Relaxed structures from a DFT study of interstitial C inside the layer in free-standing monolayer 2H-MoS2

They can include metastable forms and reference structures, such as a clean host or a free molecule. Learned potentials proposed many of the starting structures, and made any amorphous part.

A slab (CMo36S72, charge -1, net moment 1 μB), relaxed in HSE06:
109
Lattice="18.902 0 0 -9.451 16.3696 0 0 0 19" pbc="T T F"
S 8.333 15.13 7.695
S -0.471 1.552 7.882
S 6.298 12.707 8.049
S -7.581 15.314 7.993
S 3.137 1.795 8.13
S 15.511 2.026 8.107
S 1.529 4.499 8.103
S 4.71 4.524 8.144
S -1.648 4.616 8.106
S -0.014 7.282 8.129
S 3.137 7.257 8.115
S 6.295 7.257 8.139
S -1.559 10.006 8.15
S 1.58 10.007 8.117
S 4.721 9.987 8.101
S 7.89 9.974 8.12
S 9.554 12.636 8.081
S -6.191 12.653 8.133
S 0.023 12.738 8.144
S 3.161 12.757 8.105
S -4.618 15.42 8.146
S 4.732 15.56 8.114
S 6.305 1.807 8.165
S 9.429 1.833 8.192
S 12.518 1.864 8.197
S 7.861 4.543 8.18
S 10.992 4.569 8.21
S 14.096 4.637 8.195
S -3.171 7.306 8.166
S 9.446 7.268 8.18
S 12.585 7.295 8.197
S -4.693 9.985 8.173
S 11.062 9.97 8.16
S -3.093 12.71 8.158
S -1.538 15.457 8.169
S 1.575 15.487 8.152
C 17.385 0.265 8.428
Mo -9.192 16.144 9.446
Mo 7.917 13.586 9.546
Mo 17.15 2.812 9.639
Mo 3.167 10.922 9.648
Mo 6.302 10.913 9.633
Mo -7.768 13.584 9.636
Mo 4.774 13.678 9.609
Mo 9.46 0.002 9.725
Mo 12.586 0.015 9.709
Mo 15.665 0.255 9.659
Mo 1.564 2.71 9.68
Mo 4.708 2.702 9.691
Mo 7.848 2.728 9.731
Mo 14.065 2.828 9.744
Mo -0.031 5.445 9.654
Mo 3.114 5.437 9.663
Mo -3.176 5.506 9.715
Mo 6.271 5.451 9.701
Mo 9.415 5.468 9.743
Mo -4.723 8.197 9.737
Mo -1.569 8.194 9.698
Mo 1.579 8.184 9.664
Mo 4.713 8.177 9.664
Mo 7.857 8.184 9.695
Mo 11.013 8.194 9.735
Mo -6.264 10.884 9.715
Mo -3.115 10.905 9.716
Mo 0.027 10.914 9.686
Mo 9.473 10.89 9.67
Mo -4.66 13.607 9.704
Mo -1.536 13.633 9.711
Mo 1.6 13.655 9.68
Mo -6.228 16.307 9.655
Mo -3.111 16.357 9.716
Mo 10.973 2.75 9.756
Mo 12.554 5.507 9.762
S -0.081 1.674 11.009
S 7.921 15.483 10.981
S 6.345 12.764 11.142
S 3.117 1.776 11.218
S 1.536 4.512 11.21
S 4.675 4.532 11.225
S -1.588 4.564 11.233
S 0.015 7.259 11.213
S 3.137 7.259 11.209
S 6.266 7.281 11.235
S 1.612 10.005 11.212
S 4.733 10.015 11.194
S 7.858 10.027 11.212
S -6.253 12.705 11.244
S 0.052 12.725 11.241
S 9.457 12.748 11.158
S 3.22 12.756 11.179
S -7.799 15.384 11.203
S -4.684 15.434 11.246
S 4.761 15.479 11.215
S 6.27 1.81 11.263
S 9.41 1.815 11.289
S 12.544 1.822 11.289
S 15.67 1.94 11.263
S 7.825 4.554 11.274
S 10.978 4.572 11.305
S 14.141 4.629 11.3
S -3.133 7.302 11.273
S 9.412 7.298 11.274
S 12.583 7.32 11.3
S -4.694 10.009 11.278
S -1.531 10.002 11.251
S 11.02 10.022 11.261
S -3.1 12.718 11.266
S -1.548 15.445 11.271
S 1.592 15.448 11.257

A slab (CMo36S72, charge -1, net moment 1 μB), relaxed in HSE06:
109
Lattice="18.902 0 0 -9.451 16.3696 0 0 0 19" pbc="T T F"
S 4.684 15.436 7.842
S -0.256 1.671 7.945
S 15.628 1.976 7.916
S -1.604 4.708 7.945
S 3.146 12.719 7.945
S 7.95 15.274 7.916
S -7.75 15.355 7.945
S 1.562 15.463 7.945
S 3.127 1.786 7.998
S 6.295 1.808 7.986
S 9.435 1.827 7.977
S 12.565 1.853 7.958
S 1.535 4.542 7.998
S 4.704 4.534 7.992
S 7.864 4.548 7.996
S 11.013 4.568 8.005
S 14.149 4.618 8.005
S -3.166 7.334 8.016
S -0.006 7.324 7.998
S 3.138 7.275 7.986
S 6.296 7.264 7.995
S 9.448 7.273 8.014
S 12.593 7.296 8.024
S -4.717 10.008 8.02
S -1.574 10.023 7.999
S 1.575 10.012 7.979
S 4.725 9.985 7.976
S 7.888 9.981 8.005
S 11.041 9.985 8.024
S -6.258 12.688 8.016
S -3.133 12.723 7.999
S 0.001 12.732 7.971
S 6.312 12.683 7.958
S 9.499 12.672 8.005
S -4.686 15.43 7.998
S -1.567 15.455 7.979
C 17.498 1.008 9.14
Mo 6.249 16.34 9.353
Mo 9.458 0.002 9.515
Mo 4.718 2.707 9.532
Mo 7.865 2.723 9.534
Mo 11.004 2.73 9.529
Mo 14.115 2.778 9.515
Mo -1.604 2.978 9.523
Mo 6.283 5.446 9.539
Mo -0.037 5.517 9.546
Mo 3.128 5.46 9.532
Mo 1.579 8.208 9.538
Mo 4.716 8.177 9.534
Mo 0.012 10.929 9.535
Mo 3.156 10.918 9.515
Mo 6.292 10.892 9.529
Mo -1.555 13.643 9.535
Mo 1.586 13.647 9.499
Mo 4.728 13.649 9.467
Mo 7.889 13.563 9.515
Mo -9.248 16.219 9.523
Mo -6.266 16.306 9.546
Mo -3.128 16.361 9.538
Mo 3.159 16.367 9.467
Mo 1.591 2.737 9.569
Mo -3.163 5.525 9.561
Mo 9.434 5.454 9.554
Mo 12.582 5.482 9.564
Mo -4.733 8.21 9.575
Mo -1.573 8.226 9.558
Mo 7.865 8.171 9.554
Mo 11.019 8.18 9.574
Mo -6.282 10.894 9.575
Mo -3.134 10.922 9.561
Mo 9.464 10.883 9.564
Mo -7.823 13.595 9.561
Mo -4.688 13.622 9.559
S 0.024 1.832 11.047
S 12.588 1.8 11.05
S 15.712 1.828 10.999
S 6.278 12.729 11.05
S 3.172 12.755 11.038
S 7.864 15.421 10.999
S 1.607 15.467 11.038
S 4.756 15.477 10.999
S 3.155 1.793 11.084
S 6.296 1.813 11.082
S 9.444 1.81 11.076
S 4.699 4.532 11.074
S 7.853 4.535 11.09
S 11.008 4.537 11.096
S 1.555 4.563 11.084
S 14.159 4.564 11.096
S -3.152 7.324 11.117
S 0.01 7.321 11.1
S 3.143 7.274 11.082
S 6.279 7.261 11.09
S 9.431 7.264 11.11
S 12.593 7.284 11.123
S -4.705 10.015 11.125
S -1.551 10.034 11.105
S 1.592 10.029 11.079
S 4.714 10.001 11.075
S 7.858 9.992 11.096
S 11.03 9.992 11.123
S -6.259 12.705 11.117
S -3.111 12.737 11.105
S 9.457 12.708 11.096
S 0.033 12.751 11.073
S -4.681 15.445 11.1
S -1.545 15.462 11.08
S -1.595 4.662 11.158
S -7.786 15.385 11.158

A slab (CMo36S72, charge -2), relaxed in r2SCAN+rVV10:
109
Lattice="19.0338 0 0 -9.5169 16.4837 0 0 0 19" pbc="T T F"
S 8.012 15.007 7.475
S -0.472 1.423 8.089
S 6.314 12.749 8.238
S 12.673 1.855 8.35
S 15.761 1.94 8.318
S 0.002 7.321 8.348
S 3.159 7.306 8.336
S 6.342 7.302 8.341
S 4.747 10.043 8.296
S 7.944 10.036 8.312
S 11.127 10.048 8.336
S -4.748 10.067 8.342
S -1.586 10.076 8.328
S 1.579 10.067 8.31
S 9.587 12.744 8.28
S -6.321 12.817 8.335
S -3.171 12.827 8.335
S -0.007 12.826 8.312
S 3.159 12.821 8.271
S -1.595 15.578 8.341
S 1.587 15.584 8.311
S 4.803 15.619 8.284
S 3.089 1.849 8.421
S 6.319 1.83 8.367
S 9.506 1.84 8.352
S 1.557 4.52 8.38
S -1.559 4.577 8.356
S 4.74 4.559 8.378
S 7.924 4.57 8.363
S 11.102 4.581 8.367
S 14.268 4.605 8.364
S -3.164 7.324 8.351
S 9.523 7.309 8.354
S 12.695 7.322 8.359
S -7.933 15.588 8.386
S -4.772 15.584 8.367
C 8.039 16.421 8.435
Mo 7.939 13.685 9.719
Mo 15.883 0.125 9.838
Mo 3.174 10.994 9.845
Mo 6.336 10.968 9.84
Mo 4.777 13.74 9.789
Mo 3.174 0 9.945
Mo 0.023 0.068 9.945
Mo 4.746 2.738 9.944
Mo 7.921 2.74 9.916
Mo 11.093 2.745 9.915
Mo 17.428 2.721 9.875
Mo 14.243 2.784 9.928
Mo -3.166 5.499 9.91
Mo 0.025 5.512 9.927
Mo 3.16 5.502 9.924
Mo 6.337 5.488 9.915
Mo 9.513 5.489 9.918
Mo 12.688 5.504 9.925
Mo -4.749 8.244 9.907
Mo 4.752 8.237 9.88
Mo 7.927 8.231 9.892
Mo 11.107 8.237 9.909
Mo -1.577 8.255 9.897
Mo 1.587 8.254 9.888
Mo -6.333 10.982 9.894
Mo -3.163 10.994 9.891
Mo 0.006 10.998 9.871
Mo 9.529 10.963 9.874
Mo -4.748 13.737 9.903
Mo -1.579 13.738 9.885
Mo 1.594 13.742 9.851
Mo 11.103 13.718 9.87
Mo -3.171 16.48 9.915
Mo 0.005 16.481 9.889
Mo 3.182 16.482 9.867
Mo 1.582 2.804 10.05
S 6.367 12.839 11.333
S 7.919 15.521 11.315
S -1.57 10.091 11.442
S 1.601 10.099 11.424
S 4.755 10.089 11.41
S 7.917 10.081 11.425
S 11.104 10.078 11.45
S -6.349 12.815 11.444
S -3.158 12.821 11.449
S 0.024 12.828 11.424
S 3.208 12.838 11.379
S 9.477 12.829 11.376
S 1.607 15.555 11.422
S 4.793 15.555 11.38
S 3.18 1.821 11.525
S 6.346 1.822 11.481
S 9.512 1.816 11.462
S 12.678 1.804 11.461
S -0.023 1.863 11.496
S 15.85 1.855 11.468
S -1.579 4.578 11.458
S 1.592 4.642 11.524
S 4.751 4.586 11.478
S 7.923 4.574 11.471
S 11.099 4.575 11.475
S 14.281 4.605 11.483
S -3.154 7.334 11.459
S 3.174 7.35 11.452
S 6.334 7.333 11.45
S 9.509 7.329 11.462
S 12.695 7.339 11.471
S 0.007 7.355 11.461
S -4.746 10.081 11.453
S -7.917 15.522 11.49
S -4.747 15.553 11.477
S -1.57 15.559 11.451

A slab (CMo36S72, charge -2, net moment 2 μB), relaxed in r2SCAN+rVV10:
109
Lattice="19.0338 0 0 -9.5169 16.4837 0 0 0 19" pbc="T T F"
S 8.03 15.078 7.486
S -0.447 1.462 8.126
S 4.753 10.052 8.245
S 3.172 12.83 8.231
S 6.329 12.774 8.199
S 9.593 12.763 8.245
S 6.325 1.823 8.32
S 9.503 1.839 8.307
S 12.657 1.855 8.306
S 15.743 1.961 8.27
S 1.556 4.517 8.319
S -1.597 4.6 8.285
S 4.738 4.552 8.315
S 7.919 4.571 8.31
S 11.092 4.587 8.317
S 14.247 4.622 8.313
S -3.175 7.338 8.292
S -0.002 7.319 8.285
S 3.163 7.305 8.276
S 6.341 7.306 8.284
S 9.517 7.316 8.3
S 12.685 7.333 8.305
S 7.947 10.049 8.26
S -4.743 10.072 8.29
S -1.58 10.076 8.276
S 1.586 10.07 8.256
S 11.128 10.057 8.286
S -6.307 12.81 8.295
S -3.157 12.822 8.291
S 0.004 12.827 8.268
S -7.882 15.558 8.322
S -4.747 15.564 8.324
S -1.581 15.572 8.297
S 1.594 15.585 8.27
S 4.809 15.634 8.257
S 3.119 1.804 8.363
C 8.12 16.46 8.514
Mo 7.953 13.705 9.685
Mo 12.697 0.002 9.832
Mo 15.873 0.167 9.811
Mo 17.348 2.8 9.845
Mo 1.589 8.248 9.825
Mo 4.752 8.238 9.822
Mo 7.923 8.238 9.838
Mo -1.581 8.253 9.838
Mo -6.323 10.978 9.848
Mo -3.155 10.988 9.843
Mo 0.015 10.993 9.821
Mo 3.18 10.994 9.795
Mo 6.344 10.978 9.789
Mo 9.533 10.969 9.827
Mo -7.9 13.716 9.842
Mo -1.567 13.734 9.842
Mo 1.602 13.742 9.809
Mo 4.785 13.752 9.753
Mo 0.009 16.48 9.847
Mo 4.744 2.731 9.885
Mo 7.918 2.743 9.868
Mo 11.083 2.753 9.869
Mo 14.22 2.798 9.872
Mo -3.174 5.521 9.856
Mo -0.01 5.494 9.851
Mo 3.156 5.494 9.856
Mo 6.329 5.489 9.856
Mo 9.504 5.496 9.865
Mo 12.673 5.519 9.873
Mo 11.101 8.244 9.856
Mo -4.754 8.253 9.854
Mo -4.73 13.723 9.864
Mo -6.318 16.443 9.91
Mo -3.155 16.472 9.871
Mo 0.172 0.006 9.953
Mo 1.591 2.768 9.956
S 3.215 12.836 11.336
S 6.379 12.849 11.29
S 9.485 12.828 11.335
S 7.937 15.545 11.275
S 4.797 15.567 11.349
S 6.344 1.822 11.429
S 9.506 1.82 11.416
S 12.664 1.818 11.417
S -0.045 1.876 11.415
S 15.814 1.882 11.425
S -1.599 4.61 11.42
S 1.578 4.617 11.447
S 4.741 4.582 11.414
S 7.913 4.58 11.417
S 11.087 4.587 11.425
S 14.261 4.622 11.429
S -3.162 7.349 11.406
S 0.006 7.34 11.389
S 3.17 7.341 11.389
S 6.329 7.334 11.393
S 9.501 7.337 11.408
S 12.686 7.35 11.419
S -4.739 10.078 11.406
S -1.561 10.082 11.39
S 1.608 10.088 11.368
S 4.761 10.089 11.357
S 7.918 10.085 11.374
S 11.104 10.081 11.401
S -6.325 12.795 11.408
S -3.14 12.808 11.408
S 0.035 12.82 11.379
S -4.714 15.537 11.442
S -1.558 15.554 11.41
S 1.609 15.555 11.383
S 3.181 1.814 11.469
S -7.843 15.472 11.514

A slab (CMo36S72, charge -2), relaxed in HSE06:
109
Lattice="18.902 0 0 -9.451 16.3696 0 0 0 19" pbc="T T F"
S 7.95 14.882 7.482
S -0.493 1.398 8.074
S 6.266 12.655 8.241
S 15.649 1.925 8.32
S 3.138 7.256 8.344
S 6.298 7.251 8.349
S -4.715 9.997 8.345
S -1.575 10.005 8.333
S 1.567 9.998 8.316
S 4.713 9.972 8.302
S 7.888 9.965 8.316
S 11.05 9.976 8.339
S -6.276 12.726 8.336
S -3.149 12.738 8.34
S -0.009 12.738 8.317
S 3.134 12.731 8.275
S 9.522 12.651 8.281
S -1.584 15.471 8.347
S 1.572 15.477 8.316
S 4.762 15.511 8.288
S 3.07 1.843 8.43
S 6.275 1.82 8.375
S 9.439 1.829 8.359
S 12.584 1.844 8.355
S -1.545 4.547 8.36
S 1.552 4.493 8.388
S 4.708 4.529 8.387
S 7.869 4.54 8.371
S 11.025 4.55 8.373
S 14.168 4.573 8.367
S -3.142 7.274 8.354
S 0.004 7.271 8.353
S 9.457 7.258 8.36
S 12.606 7.271 8.363
S -7.874 15.483 8.383
S -4.737 15.478 8.37
C 7.973 16.305 8.433
Mo 7.883 13.589 9.707
Mo 15.768 0.123 9.831
Mo 3.151 10.918 9.842
Mo 6.293 10.891 9.836
Mo 1.581 13.647 9.847
Mo 4.742 13.643 9.783
Mo 12.607 -0.001 9.863
Mo 0.019 0.065 9.928
Mo 4.716 2.721 9.945
Mo 7.867 2.722 9.916
Mo 11.015 2.727 9.913
Mo 17.302 2.699 9.866
Mo 14.143 2.765 9.922
Mo -3.144 5.461 9.904
Mo 0.024 5.476 9.923
Mo 3.141 5.468 9.925
Mo 6.295 5.452 9.915
Mo 9.448 5.452 9.917
Mo 12.6 5.467 9.921
Mo -4.716 8.187 9.903
Mo -1.567 8.198 9.893
Mo 1.576 8.199 9.887
Mo 4.72 8.182 9.879
Mo 7.873 8.174 9.891
Mo 11.031 8.179 9.905
Mo -6.29 10.906 9.888
Mo -3.142 10.918 9.886
Mo 0.006 10.922 9.868
Mo 9.463 10.886 9.868
Mo -4.716 13.641 9.897
Mo -1.569 13.643 9.882
Mo 11.027 13.622 9.86
Mo -6.299 16.367 9.939
Mo -3.149 16.367 9.913
Mo 0.003 16.368 9.887
Mo 1.576 2.792 10.055
S 6.324 12.752 11.317
S 7.863 15.413 11.299
S 12.59 1.792 11.448
S -1.568 4.54 11.441
S -3.133 7.282 11.446
S 0.006 7.306 11.45
S 3.152 7.303 11.444
S 6.291 7.285 11.442
S -4.714 10.011 11.44
S -1.56 10.021 11.43
S 1.59 10.031 11.413
S 4.723 10.021 11.4
S 7.863 10.013 11.414
S 11.027 10.009 11.437
S -6.308 12.728 11.428
S -3.137 12.732 11.436
S 0.023 12.739 11.412
S 9.41 12.743 11.357
S 3.186 12.751 11.367
S 1.595 15.447 11.412
S 4.759 15.446 11.365
S -1.56 15.45 11.441
S -0.024 1.847 11.48
S 3.163 1.804 11.516
S 6.304 1.808 11.473
S 9.446 1.803 11.453
S 15.74 1.841 11.452
S 7.87 4.543 11.462
S 11.024 4.544 11.465
S 1.579 4.622 11.518
S 4.72 4.556 11.47
S 14.183 4.573 11.469
S 9.445 7.28 11.451
S 12.607 7.289 11.459
S -7.867 15.414 11.47
S -4.715 15.445 11.464

A slab (CMo36S72, charge -2, net moment 2 μB), relaxed in HSE06:
109
Lattice="18.902 0 0 -9.451 16.3696 0 0 0 19" pbc="T T F"
S 7.969 14.964 7.5
S -0.462 1.437 8.124
S 4.721 9.981 8.248
S 3.149 12.74 8.23
S 6.284 12.683 8.197
S 9.53 12.67 8.244
S 6.282 1.811 8.325
S 9.434 1.827 8.311
S 12.56 1.845 8.306
S 15.62 1.957 8.265
S 1.547 4.485 8.321
S 4.704 4.519 8.323
S 7.861 4.539 8.316
S -1.595 4.574 8.28
S 11.008 4.557 8.32
S 14.14 4.596 8.312
S -3.156 7.29 8.29
S -0.003 7.268 8.285
S 3.141 7.252 8.28
S 6.295 7.254 8.29
S 9.448 7.266 8.304
S 12.594 7.284 8.306
S -4.708 9.999 8.289
S -1.567 10.004 8.275
S 1.576 9.998 8.257
S 7.891 9.978 8.263
S 11.05 9.985 8.286
S -6.255 12.714 8.292
S -3.129 12.729 8.29
S 0.007 12.736 8.268
S -7.8 15.439 8.302
S -4.7 15.451 8.322
S -1.567 15.462 8.299
S 1.58 15.478 8.271
S 4.765 15.531 8.255
S 3.103 1.79 8.368
C 8.058 16.358 8.523
Mo 7.897 13.607 9.67
Mo 4.752 13.656 9.743
Mo 12.602 0.004 9.825
Mo 15.752 0.177 9.797
Mo 17.213 2.787 9.831
Mo -3.158 5.488 9.846
Mo -0.016 5.455 9.84
Mo -4.722 8.195 9.846
Mo -1.571 8.196 9.83
Mo 1.578 8.189 9.819
Mo 4.718 8.181 9.819
Mo 7.866 8.181 9.834
Mo -6.278 10.897 9.839
Mo -3.129 10.91 9.834
Mo 0.016 10.915 9.813
Mo 3.158 10.918 9.789
Mo 6.298 10.904 9.783
Mo 9.468 10.893 9.818
Mo -7.836 13.613 9.828
Mo -1.553 13.635 9.835
Mo 1.592 13.647 9.802
Mo 0.009 16.366 9.842
Mo 4.715 2.708 9.883
Mo 7.862 2.723 9.865
Mo 11 2.736 9.864
Mo 14.112 2.785 9.861
Mo 3.13 5.456 9.853
Mo 6.284 5.451 9.855
Mo 9.434 5.459 9.862
Mo 12.579 5.484 9.866
Mo 11.022 8.188 9.851
Mo -4.689 13.622 9.854
Mo -6.26 16.32 9.898
Mo -9.246 16.353 9.929
Mo -3.128 16.356 9.866
Mo 1.586 2.749 9.953
S 7.885 15.447 11.247
S 4.728 10.021 11.343
S 3.197 12.749 11.319
S 9.419 12.744 11.313
S 6.337 12.765 11.272
S 4.765 15.462 11.33
S 6.302 1.805 11.419
S 9.439 1.806 11.405
S 12.572 1.807 11.401
S -0.052 1.851 11.387
S 15.694 1.876 11.402
S 4.705 4.549 11.404
S 7.856 4.548 11.407
S -1.595 4.577 11.401
S 1.559 4.587 11.436
S 11.007 4.557 11.412
S 14.158 4.594 11.412
S -3.141 7.299 11.39
S 0.004 7.287 11.372
S 3.145 7.291 11.377
S 6.284 7.285 11.382
S 9.434 7.288 11.396
S 12.597 7.302 11.405
S -4.704 10.007 11.39
S -1.548 10.01 11.374
S 1.597 10.017 11.353
S 7.863 10.019 11.359
S 11.028 10.012 11.386
S -6.276 12.701 11.388
S -3.113 12.715 11.392
S 0.037 12.728 11.364
S -4.673 15.422 11.425
S -1.544 15.442 11.397
S 1.598 15.446 11.37
S 3.162 1.791 11.456
S -7.771 15.351 11.5

A slab (CMo36S72, charge -2), relaxed in HSE06:
109
Lattice="18.902 0 0 -9.451 16.3696 0 0 0 19" pbc="T T F"
S 7.963 14.962 7.498
S -0.463 1.432 8.12
S 3.149 12.739 8.236
S 6.283 12.682 8.202
S 9.529 12.67 8.248
S 6.284 1.811 8.33
S 9.435 1.827 8.316
S 12.561 1.845 8.311
S 15.619 1.956 8.268
S 1.549 4.484 8.329
S 4.705 4.52 8.33
S 7.861 4.54 8.322
S -1.595 4.572 8.287
S 11.009 4.557 8.326
S 14.14 4.597 8.317
S -3.155 7.29 8.296
S -0.002 7.267 8.292
S 3.142 7.252 8.288
S 6.295 7.254 8.297
S 9.448 7.266 8.311
S 12.594 7.284 8.312
S -4.708 9.999 8.295
S -1.567 10.004 8.281
S 1.576 9.997 8.264
S 4.721 9.98 8.255
S 7.891 9.978 8.27
S 11.05 9.985 8.292
S -6.255 12.714 8.296
S -3.129 12.729 8.295
S 0.007 12.736 8.274
S -7.798 15.438 8.301
S -4.7 15.452 8.327
S -1.566 15.463 8.305
S 1.58 15.477 8.276
S 4.764 15.529 8.258
S 3.105 1.791 8.373
C 8.052 16.357 8.519
Mo 7.896 13.607 9.675
Mo 4.753 13.656 9.748
Mo 12.603 0.004 9.829
Mo 15.751 0.175 9.8
Mo 17.214 2.781 9.834
Mo -0.016 5.454 9.846
Mo -1.571 8.195 9.836
Mo 1.578 8.189 9.826
Mo 4.718 8.181 9.826
Mo 7.867 8.181 9.841
Mo -6.278 10.898 9.844
Mo -3.129 10.91 9.84
Mo 0.016 10.915 9.82
Mo 3.158 10.918 9.795
Mo 6.298 10.904 9.789
Mo 9.469 10.894 9.823
Mo -7.836 13.614 9.832
Mo -1.553 13.635 9.841
Mo 1.592 13.647 9.808
Mo 0.01 16.366 9.848
Mo 4.717 2.708 9.889
Mo 7.863 2.723 9.871
Mo 11.001 2.736 9.87
Mo 14.113 2.785 9.866
Mo -3.158 5.487 9.852
Mo 3.13 5.457 9.861
Mo 6.285 5.451 9.862
Mo 9.435 5.459 9.868
Mo 12.58 5.484 9.872
Mo -4.722 8.195 9.852
Mo 11.023 8.189 9.857
Mo -4.689 13.623 9.859
Mo -9.249 16.349 9.923
Mo -6.262 16.322 9.901
Mo -3.128 16.357 9.871
Mo 1.593 2.749 9.963
S 7.884 15.447 11.249
S 3.197 12.75 11.325
S 9.42 12.746 11.317
S 6.337 12.766 11.278
S 4.765 15.462 11.335
S -0.049 1.847 11.388
S 6.304 1.805 11.425
S 9.44 1.806 11.411
S 12.573 1.807 11.406
S 15.696 1.875 11.405
S 4.706 4.549 11.41
S 7.858 4.548 11.414
S -1.596 4.572 11.404
S 1.559 4.587 11.444
S 11.008 4.557 11.418
S 14.158 4.594 11.418
S -3.141 7.298 11.396
S 0.003 7.285 11.378
S 3.145 7.291 11.385
S 6.285 7.285 11.389
S 9.435 7.288 11.402
S 12.597 7.302 11.411
S -4.705 10.008 11.395
S -1.549 10.01 11.38
S 1.597 10.017 11.36
S 4.728 10.021 11.35
S 7.863 10.02 11.365
S 11.028 10.013 11.392
S -6.277 12.703 11.393
S -3.114 12.716 11.397
S 0.037 12.729 11.37
S -4.674 15.423 11.429
S -1.544 15.442 11.402
S 1.599 15.446 11.375
S 3.165 1.791 11.464
S -7.774 15.354 11.502

A slab (CMo36S72), relaxed in r2SCAN+rVV10:
109
Lattice="19.0338 0 0 -9.5169 16.4837 0 0 0 19" pbc="T T F"
S 7.931 14.958 7.411
S 3.16 1.836 8.444
S 6.341 1.834 8.432
S 9.521 1.834 8.432
S 12.702 1.836 8.444
S 1.579 4.572 8.445
S 4.754 4.574 8.436
S 7.931 4.574 8.431
S 11.109 4.574 8.436
S 14.283 4.572 8.445
S -3.169 7.321 8.436
S -0.002 7.321 8.436
S 3.167 7.316 8.429
S 6.343 7.315 8.424
S 9.52 7.315 8.424
S 12.696 7.316 8.429
S -4.75 10.068 8.42
S -1.586 10.071 8.426
S 1.579 10.068 8.42
S 4.741 10.054 8.407
S 7.931 10.056 8.399
S 11.122 10.054 8.407
S -6.323 12.823 8.405
S -3.168 12.823 8.421
S -0.004 12.823 8.421
S 3.152 12.823 8.405
S 6.27 12.771 8.378
S 9.592 12.771 8.379
S -7.971 15.596 8.434
S -4.767 15.577 8.426
S -1.586 15.573 8.425
S 1.595 15.577 8.426
S 4.799 15.596 8.434
S -0.014 1.821 8.465
S 15.877 1.821 8.465
S -1.586 4.573 8.453
C 7.931 15.783 8.839
Mo 7.931 13.788 9.826
Mo -7.917 13.74 9.95
Mo 4.746 13.74 9.949
Mo 3.164 -0.002 9.99
Mo 6.343 0 9.983
Mo 9.519 0 9.983
Mo 12.699 -0.001 9.99
Mo 15.875 0.013 10.046
Mo 19.022 0.012 10.046
Mo 1.582 2.748 10.011
Mo 4.756 2.745 9.993
Mo 7.931 2.745 9.988
Mo 11.106 2.745 9.993
Mo 14.281 2.748 10.011
Mo -1.586 2.755 10.024
Mo -3.171 5.498 10.002
Mo 0 5.498 10.002
Mo 3.171 5.493 9.993
Mo 6.344 5.491 9.987
Mo 9.518 5.491 9.987
Mo 12.692 5.493 9.993
Mo -4.757 8.243 9.985
Mo -1.586 8.245 9.989
Mo 1.586 8.243 9.984
Mo 4.757 8.237 9.977
Mo 7.931 8.239 9.972
Mo 11.106 8.237 9.977
Mo -6.34 10.989 9.967
Mo -3.171 10.991 9.978
Mo -0.001 10.991 9.978
Mo 3.168 10.989 9.967
Mo 6.334 10.977 9.95
Mo 9.529 10.977 9.951
Mo -4.755 13.739 9.974
Mo -1.586 13.739 9.978
Mo 1.584 13.739 9.974
S 6.378 12.845 11.447
S 9.484 12.845 11.447
S 6.346 1.828 11.544
S 9.517 1.827 11.544
S 4.76 4.578 11.547
S 7.931 4.577 11.543
S 11.102 4.578 11.547
S -3.173 7.337 11.548
S 0.002 7.337 11.548
S 3.175 7.331 11.541
S 6.347 7.329 11.535
S 9.515 7.329 11.535
S 12.688 7.331 11.541
S -4.761 10.08 11.532
S -1.586 10.081 11.538
S 1.589 10.08 11.532
S 4.761 10.08 11.521
S 7.931 10.087 11.513
S 11.102 10.08 11.521
S -6.348 12.82 11.521
S -3.172 12.823 11.533
S 0.001 12.823 11.533
S 3.177 12.82 11.521
S -4.758 15.564 11.537
S -1.586 15.567 11.537
S 1.587 15.564 11.537
S 3.175 1.825 11.553
S 12.688 1.824 11.553
S 0 1.851 11.589
S 15.862 1.851 11.589
S -1.586 4.595 11.567
S 1.589 4.586 11.558
S 14.273 4.585 11.558
S -7.92 15.541 11.551
S 4.749 15.541 11.551
S 7.931 15.517 11.569
